Relaxed structures: R-3m Ba2PCl(10-14) on Pm-3m BaSnO3(100)

2 cells of Ba2PCl(10-14) on 5 of BaSnO3(100), with [1-210] along [012]; the film is strained by +0.5% and −0.8% in the plane and +0.2% along its normal. The learned potential PET-MAD placed the film on the substrate, for up to three pairs of terminations. DFT then relaxed up to 6 Å on each side of the interface, with the rest of the substrate held and the rest of the film rigid, and the same atoms of each slab alone.

The interface (53 Ba, 14 Cl, 75 O, 14 P and 25 Sn atoms), relaxed in r2SCAN+rVV10:
181
Lattice="4.1233 8.2465 0 -8.2465 4.1233 0 0 0 53.76" pbc="T T F"
O -2.065 2.06 6.632
O -6.188 6.183 6.632
O -2.065 6.183 6.632
O 2.059 6.183 6.632
O -2.065 10.307 6.632
Ba -8.245 4.122 6.756
Ba -4.122 4.122 6.756
Ba 0.001 4.122 6.756
Ba -4.122 8.245 6.756
Ba 0.001 8.245 6.756
Sn -2.063 2.059 8.671
O 0 2.06 8.693
O -6.184 4.122 8.693
O -2.061 4.122 8.693
Sn -6.186 6.183 8.671
O -4.123 6.183 8.693
Sn -2.063 6.183 8.671
O 0 6.183 8.693
Sn 2.061 6.183 8.671
O -6.184 8.245 8.693
O -2.061 8.245 8.693
O 2.062 8.245 8.693
O -4.123 10.307 8.693
Sn -2.063 10.306 8.671
O 0 10.307 8.693
O -2.063 2.062 10.742
O -6.186 6.185 10.742
O -2.063 6.185 10.742
O 2.061 6.185 10.742
O -2.063 10.309 10.742
Ba -4.126 4.12 10.771
Ba -0.003 4.12 10.771
Ba -4.126 8.244 10.771
Ba -0.002 8.244 10.771
Ba 4.121 8.244 10.771
O -4.123 2.062 12.805
Sn -2.062 2.062 12.805
O 0 2.062 12.805
O -6.185 4.123 12.805
O -2.062 4.123 12.805
O 2.062 4.123 12.805
Sn -6.185 6.185 12.805
O -4.123 6.185 12.805
Sn -2.062 6.185 12.805
O 0 6.185 12.805
Sn 2.062 6.185 12.805
O -2.062 8.247 12.805
O 2.062 8.246 12.805
O -4.123 10.308 12.805
Sn -2.062 10.308 12.805
Ba 0 0 14.867
O -2.062 2.062 14.867
Ba -4.123 4.123 14.867
Ba 0 4.123 14.867
O -6.185 6.185 14.867
O -2.062 6.185 14.867
O 2.062 6.185 14.867
Ba -4.123 8.246 14.867
Ba 0 8.246 14.867
O -2.062 10.308 14.867
O -4.123 2.062 16.929
Sn -2.062 2.062 16.929
O 0 2.062 16.929
O -6.185 4.123 16.929
O -2.062 4.123 16.929
O 2.062 4.123 16.929
Sn -6.185 6.185 16.929
O -4.123 6.185 16.929
Sn -2.062 6.185 16.929
O 0 6.185 16.929
Sn 2.062 6.185 16.929
O -2.062 8.247 16.929
O 2.062 8.246 16.929
O -4.123 10.308 16.929
Sn -2.062 10.308 16.929
Ba 0 0 18.99
O -2.062 2.062 18.99
Ba -4.123 4.123 18.99
Ba 0 4.123 18.99
O -6.185 6.185 18.99
O -2.062 6.185 18.99
O 2.062 6.185 18.99
Ba -4.123 8.246 18.99
Ba 0 8.246 18.99
O -2.062 10.308 18.99
Sn -2.046 6.189 21.031
O 0.008 6.187 21.003
Sn 2.058 6.185 21.045
O -2.067 8.247 21.043
Sn -2.076 10.305 21.032
O -0.009 10.303 21.049
Sn -2.068 2.067 21.067
O 0.002 2.073 21.089
O -6.189 4.122 21.051
O -2.072 4.125 21.064
Sn -6.177 6.177 21.071
O -4.112 6.183 21.083
O -6.176 8.236 21.089
O 2.071 8.255 21.056
O -4.135 10.299 21.06
Ba -0.012 0.05 23.136
Ba -4.119 4.11 23.116
Ba -0.01 4.058 23.128
O -1.946 6.213 23.071
O 1.991 6.221 23.1
Ba -4.159 8.222 23.124
Ba 0.044 8.288 23.077
O -2.072 10.307 23.071
O -2.115 2.061 23.158
O -6.149 6.138 23.168
O -0.063 2 25.128
O 1.951 4.195 25.113
Sn -2.021 6.21 25.075
Sn 2.077 6.171 25.137
Sn -2.1 10.246 25.084
O -2.039 4.184 25.237
O -4 6.131 25.154
O -1.946 8.247 25.208
O -0.06 10.33 25.223
O -4.129 10.356 25.155
Sn -2.088 2.085 25.317
Sn -6.158 6.214 25.278
O 2.008 8.186 25.273
O -6.205 3.984 25.367
O -0.022 6.172 25.483
Ba -4.164 4.256 27.142
Ba 4.063 8.181 27.2
Ba 0.236 4.029 27.295
Ba -0.043 8.209 27.259
P -2.114 2.154 27.847
Cl -2.109 10.293 28.109
Cl -2.149 6.251 28.294
P 2.055 6.072 28.753
Ba -4.413 7.749 30.502
P 0.919 2.404 30.611
Ba -2.058 1.415 30.729
P 2.919 6.628 30.719
Ba -0.147 5.452 30.808
Ba -6.358 3.532 30.935
Cl -3.295 4.412 30.958
Cl -0.995 8.572 30.961
Ba 1.052 2.397 33.898
Ba 3.113 6.52 33.898
Cl -2.194 1.424 33.997
P -6.318 3.484 33.998
Cl -0.133 5.548 33.997
P -4.256 7.608 33.998
Ba -3.376 4.571 34.093
Ba -1.315 8.694 34.093
Ba -6.112 3.402 37.169
Ba -4.05 7.525 37.169
Cl 0.951 2.429 37.269
P -3.173 4.489 37.269
Cl 3.012 6.552 37.269
P -1.111 8.612 37.269
Ba -2.293 1.452 37.364
Ba -0.232 5.575 37.364
Ba -2.967 4.406 40.44
Ba -0.906 8.53 40.44
P -2.09 1.37 40.54
Cl -6.213 3.434 40.54
P -0.028 5.494 40.54
Cl -4.151 7.557 40.54
Ba 0.852 2.457 40.635
Ba 2.913 6.58 40.635
Ba -1.921 1.282 43.71
Ba 0.141 5.405 43.71
P 1.033 2.382 43.819
P 3.094 6.506 43.819
Ba -6.322 3.479 43.898
Cl -3.087 4.449 43.855
Ba -4.26 7.603 43.898
Cl -1.025 8.572 43.855
Ba -7.048 6.423 46.941
Ba -4.986 10.547 46.941
Cl -2.089 1.376 47.019
P -6.128 3.384 47.001
Cl -0.027 5.499 47.019
P -4.066 7.508 47.001
Ba -3.294 4.54 47.123
Ba -1.232 8.663 47.123

The strained slab of R-3m Ba2PCl(10-14) alone (28 Ba, 14 Cl and 14 P atoms), relaxed in r2SCAN+rVV10:
56
Lattice="4.1233 8.2465 0 -8.2465 4.1233 0 0 0 33.6" pbc="T T F"
Ba -3.067 4.429 6.964
Ba -1.005 8.553 6.964
P -2.285 1.462 7.082
Ba 0.702 2.545 7.117
Cl -6.3 3.471 7.052
P -0.223 5.585 7.082
Ba 2.764 6.668 7.117
Cl -4.239 7.594 7.052
Ba -2.074 1.356 10.189
Cl -3.244 4.517 10.216
Ba -0.013 5.48 10.189
Cl -1.182 8.64 10.216
P 0.891 2.451 10.258
Ba -6.46 3.549 10.348
P 2.953 6.574 10.258
Ba -4.399 7.672 10.348
Ba 1.069 2.375 13.43
Ba 3.13 6.498 13.43
Cl -2.177 1.402 13.529
P -6.3 3.462 13.53
Cl -0.115 5.525 13.529
P -4.239 7.586 13.53
Ba -3.359 4.548 13.625
Ba -1.297 8.672 13.625
Ba -6.095 3.38 16.701
Ba -4.033 7.503 16.701
Cl 0.968 2.407 16.8
P -3.156 4.467 16.801
Cl 3.029 6.53 16.8
P -1.094 8.59 16.801
Ba -2.276 1.43 16.896
Ba -0.214 5.553 16.896
Ba -2.95 4.384 19.972
Ba -0.888 8.507 19.972
P -2.073 1.348 20.072
Cl -6.196 3.412 20.072
P -0.011 5.471 20.072
Cl -4.134 7.535 20.072
Ba 0.869 2.434 20.167
Ba 2.93 6.558 20.167
Ba -1.903 1.26 23.242
Ba 0.158 5.383 23.242
P 1.05 2.36 23.351
Ba -6.304 3.457 23.43
Cl -3.07 4.427 23.387
P 3.112 6.484 23.351
Ba -4.243 7.581 23.43
Cl -1.008 8.55 23.387
P -6.111 3.362 26.533
Ba -7.031 6.401 26.473
P -4.049 7.485 26.533
Ba -4.969 10.524 26.473
Cl -2.072 1.354 26.551
Cl -0.01 5.477 26.551
Ba -3.276 4.518 26.655
Ba -1.215 8.641 26.655

The interface (53 Ba, 14 Cl, 75 O, 14 P and 25 Sn atoms), relaxed in r2SCAN+rVV10:
181
Lattice="4.1233 8.2465 0 -8.2465 4.1233 0 0 0 56" pbc="T T F"
Sn -2.063 2.06 7.369
O -0.001 2.059 7.351
O -6.182 4.122 7.35
O -2.059 4.122 7.35
Sn -6.187 6.184 7.369
O -4.124 6.182 7.351
Sn -2.063 6.184 7.369
O -0.001 6.182 7.351
Sn 2.06 6.184 7.369
O -6.182 8.245 7.35
O -2.059 8.245 7.35
O 2.064 8.245 7.35
O -4.124 10.306 7.351
Sn -2.063 10.307 7.369
O -0.001 10.306 7.351
Ba -4.125 4.12 9.342
Ba -0.002 4.12 9.342
Ba -4.125 8.243 9.342
Ba -0.002 8.243 9.342
Ba 4.122 8.243 9.342
O -2.062 2.061 9.395
O -6.185 6.184 9.395
O -2.062 6.184 9.395
O 2.062 6.184 9.395
O -2.062 10.307 9.395
O -4.123 2.061 11.451
Sn -2.061 2.06 11.457
O 0.001 2.061 11.451
O -6.183 4.122 11.452
O -2.059 4.122 11.452
Sn -6.184 6.183 11.457
O -4.123 6.184 11.451
Sn -2.061 6.183 11.457
O 0.001 6.184 11.451
Sn 2.062 6.183 11.457
O -6.183 8.245 11.452
O -2.059 8.245 11.452
O 2.064 8.245 11.452
O -4.122 10.308 11.451
Sn -2.061 10.306 11.457
Ba 0 0 13.512
O -2.062 2.062 13.512
Ba -4.123 4.123 13.512
Ba 0 4.123 13.512
O -6.185 6.185 13.512
O -2.062 6.185 13.512
O 2.062 6.185 13.512
Ba -4.123 8.246 13.512
Ba 0 8.246 13.512
O -2.062 10.308 13.512
O -4.123 2.062 15.573
Sn -2.062 2.062 15.573
O 0 2.062 15.573
O -6.185 4.123 15.573
O -2.062 4.123 15.573
O 2.062 4.123 15.573
Sn -6.185 6.185 15.573
O -4.123 6.185 15.573
Sn -2.062 6.185 15.573
O 0 6.185 15.573
Sn 2.062 6.185 15.573
O -2.062 8.247 15.573
O 2.062 8.246 15.573
O -4.123 10.308 15.573
Sn -2.062 10.308 15.573
Ba 0 0 17.635
O -2.062 2.062 17.635
Ba -4.123 4.123 17.635
Ba 0 4.123 17.635
O -6.185 6.185 17.635
O -2.062 6.185 17.635
O 2.062 6.185 17.635
Ba -4.123 8.246 17.635
Ba 0 8.246 17.635
O -2.062 10.308 17.635
O -4.123 2.062 19.697
Sn -2.062 2.062 19.697
O 0 2.062 19.697
O -6.185 4.123 19.697
O -2.062 4.123 19.697
O 2.062 4.123 19.697
Sn -6.185 6.185 19.697
O -4.123 6.185 19.697
Sn -2.062 6.185 19.697
O 0 6.185 19.697
Sn 2.062 6.185 19.697
O -2.062 8.247 19.697
O 2.062 8.246 19.697
O -4.123 10.308 19.697
Sn -2.062 10.308 19.697
Ba -4.125 4.125 21.73
Ba -0.008 4.128 21.731
O -6.184 6.171 21.747
Ba -0.014 8.249 21.734
Ba -4.117 8.256 21.726
Ba -4.113 12.359 21.724
O -2.078 2.089 21.754
O -2.048 6.196 21.77
O 2.055 6.175 21.753
O -2.06 10.303 21.773
O 2.064 4.141 23.749
O 2.074 8.222 23.716
Sn -2.062 2.027 23.809
O -4.119 2.077 23.821
O 0.005 2.067 23.761
O -6.193 4.124 23.821
Sn -6.176 6.199 23.806
O -4.124 6.191 23.752
Sn 2.036 6.188 23.817
O -2.067 4.123 23.867
Sn -2.088 6.212 23.857
O -0.041 6.165 23.854
O -2.077 8.272 23.865
O -4.104 10.322 23.853
Sn -2.038 10.317 23.877
Ba -0.094 4.034 25.734
Ba -4.049 4.123 25.721
Ba -8.202 4.156 25.69
Ba -4.252 8.36 25.703
O -1.973 1.908 25.826
O -6.178 6.266 25.825
Ba 0.052 8.17 25.804
O -2.224 6.239 25.93
O 2.052 6.175 25.851
O -1.986 10.402 25.996
Ba -2.986 6.523 28.479
Ba -1.34 10.66 28.687
P -2.404 3.651 28.949
Cl -4.369 9.629 28.99
Cl -6.537 5.514 29.063
P -0.28 7.779 29.067
Ba 2.608 8.96 29.093
Ba 0.714 4.767 29.243
Ba -2.282 3.609 32.098
Cl -3.395 6.741 32.237
Ba -0.203 7.729 32.172
P 2.775 8.814 32.237
Cl -1.362 10.853 32.17
P 0.722 4.683 32.27
Ba -6.607 5.756 32.312
Ba -4.541 9.895 32.333
Ba 0.921 4.595 35.402
Ba 2.982 8.719 35.402
Cl -2.325 3.623 35.502
P -6.449 5.683 35.502
Cl -0.264 7.746 35.502
P -4.387 9.806 35.502
Ba -3.507 6.769 35.597
Ba -1.446 10.892 35.597
Ba -6.243 5.6 38.673
Ba -4.181 9.723 38.673
Cl 0.82 4.627 38.773
P -3.304 6.687 38.773
Cl 2.881 8.751 38.773
P -1.242 10.811 38.773
Ba -2.424 3.65 38.868
Ba -0.362 7.774 38.868
Ba -3.098 6.605 41.944
Ba -1.036 10.728 41.944
P -2.221 3.569 42.045
Cl -6.344 5.632 42.044
P -0.159 7.692 42.045
Cl -4.282 9.755 42.044
Ba 0.721 4.655 42.14
Ba 2.782 8.778 42.14
Ba -2.052 3.48 45.214
Ba 0.01 7.604 45.214
P 0.902 4.581 45.324
P 2.963 8.704 45.324
Ba -6.453 5.678 45.403
Cl -3.218 6.647 45.359
Ba -4.391 9.801 45.403
Cl -1.156 10.771 45.359
Ba 1.068 4.498 48.445
Ba 3.13 8.622 48.445
Cl -2.22 3.574 48.523
P -6.259 5.583 48.506
Cl -0.158 7.698 48.523
P -4.197 9.706 48.506
Ba -3.425 6.738 48.628
Ba -1.363 10.862 48.628
